Relaxed structures from a DFT study of an N vacancy near the interface of Si4O5N2 on Si(001)

They can include metastable forms and reference structures, such as a clean host or a free molecule. Learned potentials proposed many of the starting structures, and made any amorphous part.

A periodic cell (H12N43O108Si308, charge +1), relaxed in HSE06:
471
Lattice="11.5491 11.5491 0 -11.5491 11.5491 0 -0.5436 -0.5228 28.8671" pbc="T T T"
O -0.628 7.267 0.166
O -0.631 18.827 0.156
O -8.247 11.314 0.345
O 0.389 11.346 0.337
O 3.301 11.316 0.349
O -11.156 11.352 0.331
Si -1.25 11.404 0.545
Si 10.302 11.416 0.523
Si -2.243 3.824 0.569
O 5.152 6.028 0.617
Si -6.607 11.244 0.635
Si 4.942 11.246 0.637
Si 2.184 15.109 0.649
Si -2.243 15.373 0.569
O 5.156 17.578 0.614
Si 2.203 3.562 0.666
Si -6.976 7.535 0.678
Si 4.578 7.537 0.681
Si -6.366 14.838 0.828
Si 5.176 14.838 0.836
Si -2.068 7.436 1.006
Si 2.278 7.584 1.043
Si -2.07 18.991 0.997
Si 2.273 19.132 1.04
Si -9.703 11.35 1.141
Si 1.845 11.348 1.144
Si -1.985 13.333 1.835
Si 9.567 13.334 1.831
O -5.996 8.073 1.862
O 5.555 8.073 1.867
Si 1.802 5.522 2.046
Si -1.992 9.563 1.986
Si 9.557 9.571 1.972
Si 1.79 17.069 2.037
Si -6.067 13.009 2.138
Si 5.48 13.008 2.142
Si -6.081 16.784 2.055
Si 5.467 16.785 2.054
Si -2.162 5.504 2.229
Si -9.702 13.378 2.246
Si 1.838 13.38 2.239
Si -2.166 17.059 2.223
Si -6.016 9.662 2.304
Si 5.535 9.664 2.305
Si 1.818 9.42 2.401
Si 1.817 20.97 2.398
Si -3.97 13.269 3.271
Si 7.581 13.271 3.27
Si -0.189 1.861 3.423
Si -4.152 5.598 3.423
Si -0.144 5.556 3.439
Si -3.933 9.647 3.402
Si 7.62 9.65 3.398
Si -0.191 13.41 3.425
Si -4.153 17.149 3.422
Si -0.15 17.107 3.436
Si 3.651 5.562 3.526
Si -0.207 9.45 3.536
Si 3.644 17.109 3.518
Si -0.211 21.003 3.528
Si -7.847 13.274 3.643
Si 3.696 13.276 3.64
Si -7.862 9.567 3.755
Si 3.69 9.568 3.757
Si -4.05 7.605 4.712
Si 7.499 7.608 4.71
Si -4.053 15.197 4.742
Si 7.497 15.197 4.742
Si -0.192 7.494 4.827
Si -0.185 11.449 4.794
Si -3.969 11.483 4.825
Si 7.582 11.485 4.824
Si 11.362 11.45 4.791
Si -0.196 19.046 4.821
Si -0.171 3.703 4.871
Si 3.698 7.516 4.89
Si -7.849 15.235 4.929
Si 3.698 15.236 4.926
Si -0.172 15.254 4.87
Si 3.694 19.062 4.884
Si -7.91 11.451 5.065
Si 3.639 11.453 5.063
Si -2.143 7.534 6.144
Si -2.144 19.084 6.142
Si -2.137 3.703 6.168
Si 1.745 3.687 6.247
Si 1.735 7.537 6.199
Si -5.91 7.554 6.189
Si 5.643 7.561 6.193
Si -5.893 11.427 6.227
Si -2.074 11.447 6.196
Si 5.658 11.432 6.227
Si 9.475 11.449 6.198
Si -5.904 15.226 6.224
Si 1.744 15.235 6.245
Si 5.643 15.224 6.222
Si -2.137 15.25 6.168
Si 1.731 19.085 6.195
Si -9.887 11.441 6.263
Si 1.665 11.439 6.264
Si -2.131 5.632 7.545
Si -2.105 9.484 7.513
Si 1.707 9.48 7.545
Si 9.44 9.484 7.513
Si -2.133 17.181 7.542
Si 1.702 21.029 7.54
Si 1.716 1.787 7.623
Si -5.902 5.628 7.558
Si 1.744 5.632 7.588
Si -5.934 9.482 7.554
Si 5.618 9.489 7.558
Si -5.926 13.319 7.596
Si -2.097 13.345 7.575
Si 1.721 13.334 7.622
Si 5.625 13.321 7.6
Si 9.449 13.348 7.576
Si -5.9 17.182 7.559
Si 1.741 17.18 7.584
Si -0.198 5.642 8.93
Si 3.699 5.642 8.919
Si -7.905 9.5 8.868
Si -4.012 9.495 8.909
Si -0.196 9.498 8.91
Si 3.649 9.507 8.875
Si 7.538 9.502 8.916
Si -7.873 13.308 8.92
Si -4.016 13.314 8.943
Si 3.679 13.31 8.926
Si -0.201 17.185 8.926
Si 3.696 17.186 8.916
Si -0.2 21.044 8.908
Si -0.196 1.795 8.967
Si -4.015 5.634 8.951
Si -0.19 13.334 8.964
Si 7.534 13.317 8.95
Si -4.014 17.19 8.952
Si -0.191 -0.147 10.314
Si -4.026 3.69 10.283
Si -0.184 3.714 10.305
Si -7.897 7.601 10.25
Si -4.018 7.588 10.277
Si -0.181 7.599 10.275
Si 3.66 7.608 10.254
Si 7.532 7.594 10.284
Si -7.895 11.385 10.279
Si -4.026 11.396 10.317
Si -0.177 11.399 10.323
Si 3.659 11.393 10.29
Si 7.521 11.402 10.329
Si -7.866 15.233 10.256
Si -4.027 15.239 10.27
Si 3.684 15.235 10.264
Si -0.18 15.251 10.296
Si -0.185 19.141 10.269
Si -2.119 3.666 11.637
Si 1.77 3.674 11.628
Si -2.094 7.618 11.633
Si 1.743 7.58 11.647
Si -5.97 7.67 11.595
Si 5.582 7.677 11.607
Si -5.95 15.245 11.616
Si -2.118 15.2 11.616
Si 1.768 15.213 11.633
Si 5.599 15.247 11.631
Si 1.735 19.106 11.644
Si -2.089 19.171 11.636
Si -9.798 11.39 11.672
Si -5.986 11.398 11.652
Si -2.101 11.406 11.688
Si 1.765 11.399 11.696
Si 5.563 11.406 11.67
Si 9.447 11.416 11.698
Si -6.017 5.713 12.841
Si 5.534 5.705 12.831
Si -2.076 17.169 12.836
Si -2.086 5.639 12.866
Si 1.751 5.609 12.946
Si 1.744 1.767 13.043
Si -9.775 9.466 13.049
Si -5.981 13.32 12.999
Si 5.561 13.329 13.024
Si 1.736 17.136 12.961
Si -2.107 1.785 13.08
Si -5.931 9.529 13.093
Si -2.108 9.505 13.077
Si 1.806 9.479 13.078
Si 5.617 9.539 13.114
Si 9.445 9.513 13.085
Si -2.111 13.321 13.062
Si 1.749 13.327 13.074
Si -4.043 17.327 14.028
Si -4.062 5.81 14.067
Si -0.21 5.452 14.243
Si -0.232 16.977 14.25
Si 3.689 5.702 14.284
Si 3.686 17.22 14.293
Si -0.165 1.719 14.447
Si -0.152 9.441 14.389
Si -4.08 13.282 14.381
Si -0.188 13.273 14.446
Si 7.468 13.312 14.398
Si -7.873 13.383 14.404
Si -0.153 20.982 14.406
Si -7.859 9.47 14.463
Si 3.716 9.483 14.527
Si -4.003 9.641 14.518
Si 7.553 9.641 14.522
Si 3.681 13.398 14.454
Si -4.256 3.905 15.317
Si -4.255 15.418 15.279
Si -0.112 7.385 15.508
Si -0.158 18.909 15.511
Si 7.516 7.545 15.573
Si -4.029 7.581 15.636
Si 3.574 3.834 15.702
Si -7.815 11.445 15.743
Si -0.262 3.63 15.83
Si -7.889 7.499 15.809
Si -11.686 11.327 15.827
Si -0.181 11.326 15.808
Si 3.741 11.477 15.818
Si 3.603 15.4 15.782
Si 3.749 7.49 15.862
Si -0.31 15.162 15.855
Si -3.94 11.539 16.064
Si 7.633 11.564 16.059
Si -2.483 3.87 16.733
Si -2.039 7.089 16.759
Si -2.555 15.378 16.777
Si -5.983 16.005 16.765
Si -2.092 18.598 16.761
Si -5.87 6.903 16.925
Si 1.701 6.906 16.908
Si 5.611 16.063 16.875
Si 1.636 18.444 16.922
Si 5.789 6.805 16.956
Si -9.727 11.765 17.028
Si 1.751 11.765 17.019
H -9.74 13.266 17.006
H 1.717 13.264 17.003
Si 1.7 4.412 17.053
Si 1.666 15.934 17.078
Si -6.024 11.447 17.262
Si 5.588 11.557 17.311
N -2.244 5.439 17.399
N -2.292 16.95 17.426
Si -1.87 11.509 17.47
Si 9.71 11.53 17.46
O -3.258 2.789 17.773
O -3.375 14.268 17.778
O -6.296 10.006 18.1
O 1.41 7.862 18.22
O 5.385 10.163 18.207
O 1.338 19.46 18.194
O -5.656 15.431 18.298
N -1.733 7.627 18.4
O 9.52 10.236 18.417
N -6.054 12.794 18.397
N 5.642 12.956 18.421
O 6.067 15.572 18.407
N -1.792 19.167 18.383
O -1.289 1.14 18.515
O 6.334 7.007 18.497
O -2.057 10.221 18.452
O -1.33 12.66 18.535
O 2.014 3.8 18.551
Si -4.804 14.085 18.57
Si 6.906 14.184 18.622
O 1.971 15.271 18.557
O -5.601 7.479 18.651
Si -1.809 6.005 18.924
Si -1.856 17.553 18.946
Si -6.541 8.859 19.198
O -8.027 8.325 19.421
Si -2.056 8.93 19.414
Si 1.857 11.528 19.355
Si -9.482 11.643 19.367
Si -2.081 20.496 19.387
O -0.399 5.452 19.472
Si 4.457 9.975 19.549
O -0.419 17.004 19.455
O 3.452 8.697 19.558
N 3.575 11.475 19.607
Si 1.893 19.898 19.643
Si 1.847 8.4 19.673
Si -7.235 12.767 19.727
Si 4.541 12.905 19.793
N 1.093 1.566 19.9
Si -4.364 18.657 19.882
Si -0.618 1.327 20
Si 1.951 3.118 20.025
Si -4.32 7.082 19.999
N 7.892 8.696 20.033
N 1.226 10.014 20.04
Si -0.708 12.854 20.043
N 1.022 13.052 19.958
Si 1.907 14.6 20.038
N -3.049 5.903 20.09
N -3.628 8.639 20.056
N -10.069 10.033 20.061
O -4.351 13.826 20.088
O 7.42 13.88 20.112
N -3.058 17.484 20.132
O -6.021 9.337 20.642
N -8.046 14.137 20.584
N 3.468 14.082 20.581
O 1.383 18.65 20.64
O -0.964 20.575 20.62
O 1.377 7.138 20.669
O -1.088 9.005 20.748
Si 0.467 5.748 20.821
O 5.462 9.726 20.787
O -4.082 11.213 20.79
O 7.587 11.271 20.836
O 10.763 11.511 20.829
Si 0.441 17.268 20.81
O -1.376 2.445 20.907
H -5.392 6.737 20.923
H 6.172 6.924 20.924
O -0.932 11.509 20.901
O -1.508 13.977 20.9
O 1.346 4.352 20.985
O 1.312 15.857 20.974
Si -4.485 9.692 21.083
Si 7.062 9.759 21.073
Si 0.09 21.742 21.108
Si -0.043 10.196 21.182
Si -4.678 12.679 21.195
Si 7.056 12.753 21.242
N -6.366 12.468 21.264
N 5.375 12.741 21.334
Si -2.509 5.644 21.73
Si -2.543 17.187 21.739
N -0.792 5.918 22.021
H -8.831 12.145 22.011
Si -7.747 13.147 22.036
N -0.804 17.43 22.025
H 2.924 12.056 22.089
Si 3.883 13.162 22.078
O -2.876 4.151 22.189
O -2.948 15.692 22.208
Si -2.27 2.655 22.263
Si -2.422 14.171 22.253
O -3.738 13.206 22.407
O -3.482 6.708 22.486
O 7.995 13.228 22.466
O -4.238 9.26 22.623
O 7.326 9.265 22.604
O -10.918 10.346 22.634
O -3.465 18.233 22.563
O 0.582 10.371 22.669
Si -4.33 7.798 23.335
Si 7.223 7.814 23.32
O -5.915 7.422 23.365
O 5.634 7.441 23.372
O -1.37 2.442 23.575
O -7.588 13.542 23.604
O 3.959 13.591 23.648
O -1.528 13.904 23.562
H 1.223 4.715 23.731
Si -0.592 6.179 23.723
H 1.267 16.304 23.715
Si -0.597 17.715 23.718
O -0.752 7.752 24.1
Si -10.514 10.87 24.139
O -0.76 19.296 24.078
Si 1.01 10.896 24.172
N 0.843 5.455 24.305
O -8.317 8.072 24.341
O 3.231 8.089 24.348
H -4.479 15.934 24.34
N 0.849 17.009 24.305
H -4.447 4.317 24.38
O -1.933 5.547 24.408
O -9.015 11.471 24.358
O 2.506 11.505 24.379
O -1.916 17.086 24.441
O 0.06 0.527 24.575
O 0.024 12.095 24.6
Si -6.841 7.498 24.699
Si 4.712 7.515 24.7
Si -1.04 1.644 24.939
N -3.726 7.728 24.923
Si -7.947 12.573 24.904
Si 3.59 12.594 24.923
Si -1.104 13.192 24.945
N -3.725 19.3 24.922
N 0.884 9.488 25.135
N 0.887 21.022 25.112
N -4.433 4.935 25.177
N -4.438 16.503 25.171
Si -3.166 6.072 25.324
Si -3.169 17.641 25.312
O -6.929 6.013 25.372
O 4.613 6.031 25.381
Si -0.632 8.754 25.377
O -6.624 11.802 25.419
O 4.913 11.814 25.429
Si -0.637 20.299 25.352
Si -9.351 8.484 25.543
O -1.765 9.893 25.483
O 9.791 9.901 25.467
Si 2.2 8.493 25.552
O 9.235 12.453 25.609
O -2.34 12.443 25.667
N -6.174 8.603 25.834
N 5.376 8.621 25.837
O -0.563 14.328 25.948
O -0.506 2.747 25.981
Si 1.344 5.534 25.959
Si -4.496 8.818 26.048
Si 7.057 8.834 26.043
N -4.281 10.537 26.047
N 7.274 10.556 26.042
Si 1.343 17.086 25.959
O -8.489 13.506 26.107
O 3.045 13.508 26.137
Si -5.807 5.132 26.177
O 1.803 7.062 26.204
Si -5.807 16.696 26.175
O 1.813 18.61 26.213
Si -2.654 10.99 26.296
Si 8.906 11.01 26.267
O 2.475 4.457 26.377
O 2.477 16.015 26.383
O -0.642 7.902 26.742
O -8.592 9.358 26.656
O 2.956 9.355 26.674
Si -5.625 11.456 26.667
Si 5.925 11.464 26.667
O -0.643 19.451 26.721
N -6.446 15.225 26.8
N 5.099 15.222 26.809
N -2.663 6.153 26.937
N -2.672 17.713 26.933
N 0.001 5.234 27
Si -8.139 14.835 27.006
Si 3.402 14.842 27.02
N -0.004 16.788 26.995
Si -7.102 9.089 27.187
Si 4.453 9.094 27.193
Si -0.397 3.593 27.348
O -5.084 12.839 27.312
O 6.471 12.845 27.315
Si -0.408 15.148 27.33
O -5.237 6.024 27.418
Si -1.076 6.497 27.432
O -5.242 17.576 27.426
Si -1.084 18.052 27.42
O -4.086 8.364 27.554
O 7.458 8.378 27.554
Si -3.906 6.783 27.948
N -6.461 10.528 27.89
N 5.091 10.536 27.894
O -2.344 10.978 27.886
O 9.226 11.017 27.859
Si -5.477 14.297 27.937
Si 6.066 14.295 27.948
Si -3.911 18.345 27.943
O 0.706 2.835 28.235
O -7.178 7.888 28.245
O 0.713 14.381 28.193
O -1.687 3.565 28.284
O 4.38 7.893 28.252
O -1.673 15.115 28.302
O -4.134 3.427 28.518
O -4.123 14.967 28.502
H 1.216 18.845 28.549
H 1.219 7.289 28.551
N -8.363 14.539 28.721
N 3.179 14.547 28.733

A periodic cell (H12N43O108Si308, net moment 1 μB), relaxed in HSE06:
471
Lattice="11.5491 11.5491 0 -11.5491 11.5491 0 -0.5436 -0.5228 28.8671" pbc="T T T"
O -0.635 7.274 0.167
O -0.637 18.824 0.155
O -11.159 11.35 0.33
O 0.387 11.346 0.337
O -8.25 11.314 0.35
O 3.299 11.314 0.351
Si -1.254 11.408 0.54
Si 10.298 11.415 0.52
Si -2.25 3.827 0.572
O 5.143 6.029 0.613
Si -6.61 11.245 0.638
Si 4.94 11.246 0.636
Si -2.249 15.373 0.567
O 5.149 17.577 0.616
Si 2.195 3.56 0.659
Si -6.978 7.535 0.681
Si 4.57 7.539 0.679
Si 2.184 15.109 0.651
Si -6.373 14.837 0.825
Si 5.174 14.837 0.83
Si -2.076 7.439 1.005
Si 2.272 7.583 1.044
Si -2.076 18.991 0.996
Si 2.271 19.13 1.043
Si -9.707 11.348 1.142
Si 1.842 11.348 1.144
Si -1.986 13.334 1.835
Si 9.565 13.334 1.83
O -5.996 8.071 1.863
O 5.556 8.073 1.86
Si 1.798 5.52 2.043
Si -1.994 9.565 1.984
Si 9.556 9.57 1.971
Si -6.087 16.782 2.05
Si 1.792 17.067 2.04
Si -6.068 13.01 2.137
Si 5.48 13.009 2.138
Si 5.465 16.782 2.054
Si -2.169 5.507 2.23
Si -9.706 13.378 2.244
Si 1.839 13.38 2.24
Si -2.169 17.058 2.222
Si -6.016 9.661 2.305
Si 5.535 9.663 2.302
Si 1.816 9.42 2.402
Si 1.816 20.969 2.399
Si -3.97 13.268 3.271
Si 7.581 13.268 3.269
Si -0.19 1.859 3.423
Si -4.156 5.596 3.425
Si -0.147 5.554 3.437
Si -3.933 9.646 3.404
Si 7.619 9.648 3.398
Si -0.191 13.409 3.425
Si -4.156 17.146 3.419
Si -0.151 17.104 3.436
Si 3.649 5.559 3.523
Si -0.21 9.449 3.535
Si 3.645 17.106 3.52
Si -0.212 21 3.528
Si -7.848 13.273 3.641
Si 3.698 13.274 3.639
Si -7.86 9.564 3.755
Si 3.691 9.565 3.755
Si -4.05 7.603 4.713
Si 7.501 7.604 4.708
Si -4.051 15.196 4.742
Si 7.499 15.194 4.744
Si -0.192 7.491 4.825
Si -0.184 11.448 4.793
Si 11.365 11.447 4.791
Si -3.967 11.482 4.825
Si 7.584 11.482 4.823
Si -0.194 19.043 4.821
Si -0.17 3.701 4.87
Si 3.7 7.513 4.887
Si -7.847 15.233 4.927
Si 3.701 15.232 4.927
Si -0.171 15.252 4.87
Si 3.698 19.059 4.886
Si -7.906 11.448 5.062
Si 3.643 11.45 5.061
Si -2.142 7.529 6.144
Si -2.142 19.08 6.141
Si -2.133 3.698 6.17
Si 1.749 3.683 6.244
Si 1.737 7.532 6.196
Si -5.907 7.551 6.193
Si 5.645 7.556 6.191
Si -5.889 11.425 6.228
Si -2.072 11.444 6.197
Si 5.661 11.427 6.227
Si 9.478 11.444 6.196
Si -5.901 15.223 6.224
Si -2.135 15.248 6.169
Si 1.748 15.232 6.244
Si 5.647 15.219 6.224
Si 1.735 19.08 6.194
Si -9.881 11.435 6.259
Si 1.668 11.436 6.261
Si -2.127 5.627 7.546
Si -2.103 9.479 7.511
Si 1.711 9.476 7.54
Si 9.447 9.48 7.512
Si -2.127 17.178 7.544
Si 1.711 21.024 7.538
Si 1.726 1.781 7.617
Si -5.896 5.623 7.561
Si 1.749 5.628 7.586
Si -5.928 9.48 7.556
Si 5.623 9.483 7.557
Si -5.92 13.316 7.598
Si -2.094 13.342 7.576
Si 1.725 13.33 7.619
Si 5.63 13.315 7.601
Si 9.456 13.341 7.577
Si -5.895 17.178 7.56
Si 1.748 17.176 7.585
Si -0.192 5.635 8.929
Si 3.703 5.637 8.919
Si -7.898 9.496 8.871
Si -4.006 9.491 8.912
Si -0.191 9.491 8.904
Si 3.653 9.5 8.871
Si 7.545 9.495 8.914
Si -7.867 13.304 8.922
Si -4.01 13.31 8.946
Si 3.682 13.303 8.923
Si -0.194 17.182 8.928
Si 3.702 17.182 8.919
Si -0.189 21.038 8.903
Si -0.183 1.782 8.961
Si -4.008 5.627 8.956
Si -0.184 13.331 8.962
Si 7.541 13.31 8.95
Si -4.008 17.187 8.953
Si -0.17 -0.158 10.312
Si -4.016 3.68 10.286
Si -0.169 3.7 10.295
Si -7.886 7.598 10.254
Si -4.011 7.582 10.28
Si -0.172 7.594 10.271
Si 3.665 7.603 10.253
Si 7.542 7.591 10.287
Si -7.886 11.382 10.283
Si -4.021 11.391 10.321
Si -0.174 11.392 10.314
Si 3.664 11.385 10.286
Si 7.533 11.393 10.328
Si -7.859 15.229 10.259
Si -4.018 15.237 10.273
Si -0.171 15.247 10.297
Si 3.69 15.227 10.262
Si -0.172 19.139 10.27
Si -2.096 3.641 11.627
Si 1.777 3.668 11.631
Si -2.083 7.614 11.63
Si 1.75 7.571 11.649
Si -5.961 7.662 11.603
Si 5.588 7.672 11.606
Si -5.941 15.243 11.618
Si -2.107 15.197 11.619
Si 1.776 15.211 11.634
Si 5.604 15.236 11.628
Si 1.748 19.109 11.649
Si -2.075 19.169 11.637
Si -9.781 11.382 11.684
Si -5.98 11.392 11.659
Si -2.091 11.401 11.685
Si 1.766 11.386 11.685
Si 5.571 11.396 11.662
Si 9.468 11.4 11.689
Si -2.058 5.619 12.838
Si -6.01 5.698 12.841
Si 5.541 5.704 12.834
Si -2.059 17.17 12.837
Si 1.76 5.6 12.953
Si -5.972 13.319 13.002
Si 5.573 13.314 13.018
Si 1.758 17.14 12.96
Si -2.079 1.758 13.075
Si 1.756 1.765 13.05
Si -9.746 9.461 13.071
Si -5.925 9.524 13.103
Si -2.099 9.502 13.077
Si 1.806 9.471 13.076
Si 5.625 9.534 13.111
Si 9.468 9.508 13.09
Si -2.104 13.316 13.061
Si 1.75 13.311 13.058
Si -4.029 5.777 14.025
Si -4.03 17.333 14.021
Si -0.203 5.448 14.244
Si -0.209 16.99 14.248
Si 3.698 5.69 14.293
Si 3.696 17.228 14.303
Si -0.149 9.43 14.396
Si -4.072 13.278 14.385
Si -0.18 13.267 14.441
Si 7.493 13.278 14.378
Si -7.862 13.386 14.41
Si 3.677 13.373 14.432
Si -0.129 20.983 14.42
Si -0.146 1.706 14.464
Si -7.833 9.447 14.503
Si 3.718 9.474 14.519
Si -3.994 9.631 14.516
Si 7.567 9.639 14.514
Si -4.216 3.867 15.274
Si -4.234 15.423 15.269
Si -0.12 7.373 15.522
Si -0.12 18.913 15.528
Si -4.016 7.543 15.571
Si 7.538 7.551 15.567
Si 3.598 3.829 15.729
Si -7.787 11.453 15.749
Si 3.601 15.368 15.742
Si -0.256 3.627 15.833
Si -0.182 11.322 15.809
Si 3.741 11.463 15.812
Si -0.278 15.17 15.838
Si -7.814 7.473 15.869
Si 3.746 7.487 15.858
Si -11.645 11.317 15.861
Si -3.94 11.538 16.074
Si 7.646 11.549 16.058
Si -2.479 3.864 16.739
Si -2.512 15.407 16.745
Si -2.063 7.08 16.761
Si -5.947 16.028 16.768
Si 5.621 15.996 16.781
Si -2.066 18.622 16.762
Si -5.763 6.796 16.931
Si 5.794 6.825 16.936
Si 1.698 6.897 16.912
Si 1.685 18.441 16.936
Si 1.751 11.753 17.018
H -9.733 13.264 17.03
H 1.727 13.252 17.003
Si 1.702 4.403 17.061
Si -9.675 11.767 17.068
Si 1.693 15.93 17.068
Si -6.018 11.527 17.294
Si 5.588 11.526 17.308
N -2.254 5.43 17.408
N -2.273 16.973 17.411
Si -1.877 11.515 17.471
Si 9.726 11.527 17.472
O -3.249 2.758 17.758
O -3.314 14.303 17.751
O 1.4 7.852 18.222
O 5.359 10.133 18.201
O 1.371 19.419 18.23
O -6.335 10.195 18.259
O -5.556 15.528 18.316
O 6.044 15.507 18.326
N -1.795 7.641 18.395
O -2.088 10.237 18.448
O 9.498 10.243 18.435
N -6.026 12.936 18.356
N 5.647 12.908 18.424
N -1.789 19.181 18.394
O -1.264 1.132 18.525
O -5.25 6.986 18.483
O 6.319 7.018 18.485
O -1.325 12.669 18.531
O 1.974 15.264 18.55
O 1.985 3.784 18.561
Si -4.733 14.154 18.559
Si 6.903 14.156 18.594
Si -1.854 6.02 18.941
Si -1.861 17.561 18.943
Si -2.167 8.941 19.408
Si 1.841 11.518 19.357
Si -9.415 11.595 19.411
Si -2.115 20.501 19.401
O -0.421 5.485 19.465
Si 4.435 9.962 19.548
O -0.435 16.993 19.46
O -8.081 8.477 19.596
O 3.424 8.691 19.569
Si -7.18 9.837 19.623
N 3.559 11.463 19.61
Si 1.817 8.397 19.677
Si -7.203 12.933 19.689
Si 1.838 19.908 19.695
Si 4.538 12.887 19.788
N 1.103 1.539 19.945
Si -4.411 7.06 19.872
Si -4.388 18.65 19.873
Si -0.612 1.326 20.02
Si 1.913 3.117 20.043
N -3.75 8.663 20.009
N 7.855 8.691 20.027
N 1.189 10.008 20.038
Si -0.708 12.865 20.039
N 1.022 13.048 19.953
Si 1.907 14.594 20.03
N -3.065 5.932 20.121
N -10.191 10.039 20.074
O -4.248 13.839 20.056
O 7.409 13.876 20.094
N -3.071 17.487 20.123
N 3.468 14.074 20.573
N -8.068 14.206 20.617
O 1.35 7.146 20.68
O -1.169 9.025 20.735
O 1.335 18.648 20.677
O -1.049 20.589 20.674
Si 0.43 5.757 20.823
O -6.147 9.614 20.843
O 5.437 9.721 20.791
O -4.049 11.229 20.798
O 7.569 11.264 20.826
Si 0.424 17.254 20.816
O -1.371 2.474 20.896
H -5.413 6.828 20.914
H 6.15 6.897 20.913
O -0.947 11.53 20.904
O 10.689 11.539 20.878
O -1.479 14.005 20.903
O 1.304 4.357 20.988
O 1.304 15.848 20.97
Si -4.542 9.716 21.078
Si 7.037 9.758 21.07
Si 0.009 21.763 21.139
Si -0.097 10.189 21.168
N -6.315 12.6 21.207
Si -4.621 12.705 21.165
Si 7.053 12.753 21.228
N 5.371 12.733 21.332
Si -2.537 5.656 21.728
Si -2.556 17.192 21.731
N -0.811 5.919 22.033
H -8.74 12.104 21.97
Si -7.714 13.17 22.021
N -0.821 17.421 22.029
H 2.919 12.054 22.085
Si 3.88 13.16 22.07
O -2.88 4.154 22.203
Si -2.402 14.19 22.25
O -2.957 15.701 22.207
Si -2.27 2.665 22.253
O -3.711 13.223 22.403
O 8 13.224 22.446
O -3.481 6.675 22.561
O -4.221 9.256 22.608
O 7.309 9.267 22.603
O -3.476 18.237 22.56
O -10.972 10.364 22.66
O 0.542 10.358 22.66
Si -4.333 7.806 23.325
Si 7.211 7.816 23.317
O -5.922 7.437 23.374
O 5.623 7.439 23.372
O -1.372 2.429 23.566
O -7.584 13.537 23.599
O 3.949 13.588 23.642
O -1.512 13.932 23.566
H 1.258 4.768 23.713
Si -0.605 6.179 23.726
H 1.271 16.318 23.708
Si -0.609 17.713 23.718
O -0.769 7.755 24.1
O -0.767 19.294 24.081
Si -10.534 10.878 24.153
Si 0.991 10.889 24.153
N 0.84 5.468 24.309
O -8.326 8.079 24.349
O 3.221 8.09 24.348
O -9.03 11.477 24.348
H -4.487 15.934 24.34
N 0.837 17.007 24.306
H -4.468 4.361 24.358
O 2.488 11.503 24.366
O -1.924 17.087 24.449
O -1.917 5.541 24.453
O 0.056 0.536 24.619
O 0.014 12.093 24.591
Si -6.845 7.509 24.7
Si 4.701 7.516 24.698
Si -1.057 1.652 24.942
N -3.735 7.743 24.929
Si -7.957 12.572 24.896
Si 3.574 12.589 24.912
Si -1.105 13.196 24.939
N -3.736 19.301 24.921
N 0.873 9.488 25.128
N 0.877 21.024 25.122
N -4.439 4.946 25.18
N -4.448 16.504 25.172
Si -3.173 6.088 25.321
Si -3.179 17.643 25.313
O -6.939 6.024 25.38
O 4.604 6.032 25.381
Si -0.645 8.756 25.372
O -6.638 11.799 25.422
O 4.896 11.805 25.424
Si -0.646 20.299 25.352
Si 2.188 8.497 25.55
O -1.77 9.902 25.485
O 9.781 9.902 25.465
Si -9.36 8.487 25.55
O 9.218 12.457 25.61
O -2.348 12.452 25.657
N -6.184 8.614 25.84
N 5.366 8.621 25.837
O -0.537 2.762 25.984
Si 1.337 5.543 25.96
Si -4.504 8.824 26.049
Si 7.047 8.834 26.042
N 7.264 10.555 26.041
O -0.558 14.321 25.955
Si 1.334 17.087 25.957
N -4.288 10.544 26.051
O -8.498 13.512 26.096
O 3.038 13.507 26.13
Si -5.812 5.142 26.177
O 1.801 7.069 26.215
Si -5.817 16.698 26.174
O 1.801 18.61 26.217
Si -2.661 11 26.291
Si 8.896 11.012 26.264
O 2.467 4.463 26.382
O 2.467 16.014 26.383
O -0.65 7.909 26.742
O -8.604 9.358 26.668
O 2.946 9.365 26.668
Si -5.634 11.458 26.666
Si 5.913 11.464 26.66
O -0.656 19.452 26.723
N -6.454 15.228 26.799
N 5.092 15.226 26.805
N -2.677 6.165 26.942
N -2.683 17.713 26.934
N -0.005 5.243 27.004
Si -8.148 14.837 27.001
Si 3.397 14.841 27.013
N -0.012 16.788 26.995
Si -7.11 9.093 27.191
Si 4.441 9.098 27.189
Si -0.407 3.605 27.349
O -5.093 12.843 27.308
O 6.457 12.846 27.305
Si -0.413 15.147 27.331
O -5.248 6.025 27.428
Si -1.088 6.505 27.43
O -5.252 17.579 27.427
Si -1.093 18.051 27.419
O -4.104 8.373 27.562
O 7.447 8.38 27.554
N -6.469 10.534 27.893
N 5.083 10.537 27.891
O -2.345 10.993 27.883
O 9.22 11.015 27.857
Si -5.486 14.299 27.935
Si 6.061 14.298 27.939
Si -3.92 18.346 27.944
Si -3.918 6.792 27.95
O 0.7 2.838 28.226
O 4.365 7.897 28.249
O 0.704 14.384 28.203
O -1.686 3.58 28.302
O -7.184 7.894 28.252
O -1.683 15.115 28.295
O -4.135 3.418 28.511
O -4.133 14.969 28.506
H 1.212 7.293 28.553
H 1.213 18.839 28.551
N -8.37 14.535 28.717
N 3.176 14.544 28.728
